Relaxed structures: I4/mcm Ta2B(001) on Fm-3m Au(100)

1 cell of Ta2B(001) on 4 of Au(100), with [100] along [011]; the film is strained by +0.8% and +0.8% in the plane and −0.6% along its normal. The learned potential PET-MAD placed the film on the substrate, for up to three pairs of terminations. DFT then relaxed up to 6 Å on each side of the interface, with the rest of the substrate held and the rest of the film rigid, and the same atoms of each slab alone.

The interface (24 Au, 10 B and 20 Ta atoms), relaxed in r2SCAN+rVV10:
54
Lattice="5.8147 0 0 0 5.8147 0 0 0 35.84" pbc="T T F"
Au 1.456 1.448 6.536
Au 4.364 1.448 6.536
Au 1.456 4.355 6.536
Au 4.364 4.355 6.536
Au 0.001 2.9 8.573
Au 2.908 2.9 8.573
Au 0.001 5.807 8.573
Au 2.908 5.807 8.573
Au 1.46 1.457 10.64
Au 4.368 1.457 10.64
Au 1.46 4.364 10.64
Au 4.368 4.364 10.64
Au 0.006 0.006 12.683
Au 2.913 0.006 12.67
Au 0.006 2.914 12.67
Au 2.913 2.914 12.683
Au 1.452 1.455 14.721
Au 4.359 1.469 14.719
Au 1.465 4.363 14.723
Au 4.373 4.377 14.721
Au 0.001 0.013 16.698
Au 2.913 2.917 16.698
Au 2.908 0.011 17.071
Au 0.005 2.922 17.068
Ta 4.806 1.027 19.039
Ta 1.897 1.913 19.04
Ta 3.92 3.93 19.04
Ta 1.009 4.818 19.041
B 2.908 0.015 20.262
B 0.001 2.922 20.269
Ta 0.967 0.98 21.446
Ta 3.873 1.956 21.446
Ta 1.943 3.888 21.446
Ta 4.85 4.865 21.446
B 2.908 0.015 22.612
B 0.001 2.923 22.606
Ta 4.853 0.978 23.852
Ta 1.945 1.96 23.851
Ta 3.871 3.885 23.851
Ta 0.963 4.867 23.851
B 2.909 0.015 25.024
B 0 2.922 25.023
Ta 0.976 0.99 26.263
Ta 3.883 1.949 26.263
Ta 1.931 3.898 26.263
Ta 4.84 4.856 26.264
B 2.909 0.014 27.493
B 0.002 2.923 27.494
Ta 4.829 1.003 28.688
Ta 1.922 1.938 28.688
Ta 3.9 3.914 28.692
Ta 0.99 4.842 28.691
B 2.909 0.018 29.314
B 0.004 2.92 29.317

The strained slab of I4/mcm Ta2B(001) alone (10 B and 20 Ta atoms), relaxed in r2SCAN+rVV10:
30
Lattice="5.8147 0 0 0 5.8147 0 0 0 24" pbc="T T F"
Ta 4.861 0.97 6.866
Ta 1.95 1.969 6.866
Ta 3.862 3.875 6.866
Ta 0.952 4.873 6.866
B 2.906 0.014 7.983
B 5.814 2.922 7.992
Ta 0.979 0.993 9.249
Ta 3.885 1.942 9.249
Ta 1.928 3.902 9.249
Ta 4.834 4.85 9.249
B 2.906 0.014 10.437
B 5.814 2.922 10.43
Ta 4.856 0.973 11.662
Ta 1.948 1.964 11.662
Ta 3.865 3.879 11.661
Ta 0.957 4.871 11.661
B 2.907 0.014 12.833
B 5.813 2.921 12.832
Ta 0.974 0.989 14.073
Ta 3.881 1.948 14.072
Ta 1.93 3.898 14.072
Ta 4.838 4.855 14.073
B 2.907 0.013 15.302
B 0.001 2.923 15.304
Ta 4.827 1.002 16.497
Ta 1.92 1.938 16.497
Ta 3.898 3.913 16.502
Ta 0.989 4.841 16.501
B 2.908 0.017 17.123
B 0.003 2.919 17.126

The interface (24 Au, 10 B and 20 Ta atoms), relaxed in r2SCAN+rVV10:
54
Lattice="5.8147 0 0 0 5.8147 0 0 0 38.4" pbc="T T F"
Au 1.456 1.448 7.685
Au 4.364 1.448 7.685
Au 1.456 4.355 7.685
Au 4.364 4.355 7.685
Au 0.001 2.9 9.722
Au 2.908 2.9 9.722
Au 0.001 5.807 9.722
Au 2.908 5.807 9.722
Au 1.46 1.457 11.79
Au 4.368 1.457 11.79
Au 1.46 4.364 11.79
Au 4.368 4.364 11.79
Au 0.026 0.014 13.819
Au 2.917 0.005 13.821
Au 0.016 2.904 13.839
Au 2.915 2.899 13.838
Au 4.378 4.388 15.775
Au 1.5 1.455 15.861
Au 4.335 1.439 15.971
Au 1.468 4.305 15.96
Au 0.268 0.175 17.93
Au 5.223 3.085 18.043
Au 3.052 5.215 18.101
Au 2.184 2.48 18.426
B 4.805 5.589 19.668
Ta 0.978 4.501 20.294
Ta 0.07 1.696 20.361
Ta 3.845 3.597 20.404
Ta 2.894 0.754 20.483
B 4.874 5.554 21.451
B 1.942 2.668 21.803
Ta 0.944 0.687 22.808
Ta 3.932 1.666 22.831
Ta 5.792 3.674 22.798
Ta 2.961 4.645 22.811
B 1.946 2.663 23.828
B 4.858 5.57 24.142
Ta 2.919 0.725 25.222
Ta 0.012 1.693 25.221
Ta 3.887 3.632 25.221
Ta 0.98 4.601 25.222
B 4.858 5.568 26.358
B 1.951 2.662 26.48
Ta 0.96 0.729 27.646
Ta 3.885 1.673 27.647
Ta 0.016 3.651 27.648
Ta 2.942 4.598 27.647
B 1.952 2.662 28.799
B 4.861 5.571 28.9
Ta 2.928 0.741 30.046
Ta 0.032 1.685 30.049
Ta 3.876 3.639 30.046
Ta 0.974 4.588 30.047
B 4.859 5.569 30.683

The strained slab of I4/mcm Ta2B(001) alone (10 B and 20 Ta atoms), relaxed in r2SCAN+rVV10:
30
Lattice="5.8147 0 0 0 5.8147 0 0 0 24" pbc="T T F"
B 4.869 5.562 6.518
Ta 2.93 0.736 7.185
Ta 0.043 1.686 7.186
Ta 3.879 3.623 7.185
Ta 0.992 4.573 7.185
B 4.868 5.562 8.306
B 1.961 2.655 8.504
Ta 0.966 0.69 9.595
Ta 3.926 1.659 9.595
Ta 5.811 3.65 9.595
Ta 2.957 4.619 9.595
B 1.961 2.654 10.643
B 4.868 5.562 10.894
Ta 2.93 0.717 12.003
Ta 0.023 1.685 12.002
Ta 3.898 3.624 12.002
Ta 0.991 4.593 12.003
B 4.869 5.561 13.139
B 1.963 2.654 13.261
Ta 0.971 0.721 14.428
Ta 3.896 1.665 14.428
Ta 0.028 3.643 14.429
Ta 2.953 4.59 14.428
B 1.963 2.654 15.58
B 4.872 5.563 15.681
Ta 2.939 0.733 16.827
Ta 0.043 1.677 16.831
Ta 3.887 3.631 16.827
Ta 0.985 4.58 16.829
B 4.871 5.561 17.464

The interface (24 Au, 10 B and 20 Ta atoms), relaxed in r2SCAN+rVV10:
54
Lattice="5.8147 0 0 0 5.8147 0 0 0 35.84" pbc="T T F"
Au 1.456 1.448 6.72
Au 4.364 1.448 6.72
Au 1.456 4.355 6.72
Au 4.364 4.355 6.72
Au 0.001 2.9 8.757
Au 2.908 2.9 8.757
Au 0.001 5.807 8.757
Au 2.908 5.807 8.757
Au 1.46 1.457 10.825
Au 4.368 1.457 10.825
Au 1.46 4.364 10.825
Au 4.368 4.364 10.825
Au 0.009 0.005 12.87
Au 0 2.913 12.87
Au 2.917 2.895 12.861
Au 2.908 5.802 12.861
Au 1.44 1.444 14.949
Au 4.349 1.449 14.894
Au 1.471 4.35 14.895
Au 4.379 4.357 14.949
Au 2.901 2.581 17.037
Au 2.91 5.488 17.039
Au 5.678 0.545 17.123
Au 0.134 3.453 17.125
B 1.434 0.078 18.745
B 4.37 2.985 18.745
Ta 3.388 1.05 19.449
Ta 2.416 3.956 19.448
Ta 0.49 2.01 19.501
Ta 5.313 4.917 19.5
B 1.454 0.069 20.616
B 4.348 2.977 20.618
Ta 5.329 1.03 21.892
Ta 2.426 2.005 21.888
Ta 0.475 3.938 21.892
Ta 3.376 4.913 21.888
B 1.448 0.068 23.128
B 4.354 2.975 23.123
Ta 3.385 1.037 24.304
Ta 0.478 2.006 24.304
Ta 2.417 3.945 24.304
Ta 5.324 4.913 24.303
B 1.449 0.066 25.499
B 4.356 2.974 25.505
Ta 5.346 1.055 26.729
Ta 2.436 1.987 26.728
Ta 0.459 3.965 26.729
Ta 3.365 4.895 26.728
B 1.449 0.066 27.965
B 4.358 2.974 27.95
Ta 3.393 1.041 29.084
Ta 0.477 2.016 29.088
Ta 2.421 3.934 29.087
Ta 5.317 4.911 29.087

The strained slab of I4/mcm Ta2B(001) alone (10 B and 20 Ta atoms), relaxed in r2SCAN+rVV10:
30
Lattice="5.8147 0 0 0 5.8147 0 0 0 24" pbc="T T F"
B 1.441 0.051 6.882
B 4.348 2.959 6.882
Ta 3.374 1.026 7.526
Ta 0.467 1.985 7.526
Ta 2.415 3.933 7.525
Ta 5.322 4.892 7.526
B 1.441 0.051 8.728
B 4.348 2.959 8.73
Ta 5.314 1.016 9.94
Ta 2.406 1.993 9.94
Ta 0.476 3.925 9.94
Ta 3.382 4.901 9.94
B 1.441 0.051 11.158
B 4.348 2.959 11.152
Ta 3.378 1.021 12.346
Ta 0.471 1.989 12.346
Ta 2.41 3.928 12.346
Ta 5.318 4.897 12.345
B 1.442 0.05 13.541
B 4.349 2.957 13.547
Ta 5.339 1.039 14.771
Ta 2.43 1.97 14.77
Ta 0.452 3.949 14.771
Ta 3.359 4.879 14.77
B 1.442 0.05 16.007
B 4.351 2.958 15.992
Ta 3.387 1.024 17.126
Ta 0.47 1.999 17.13
Ta 2.415 3.918 17.129
Ta 5.31 4.895 17.129
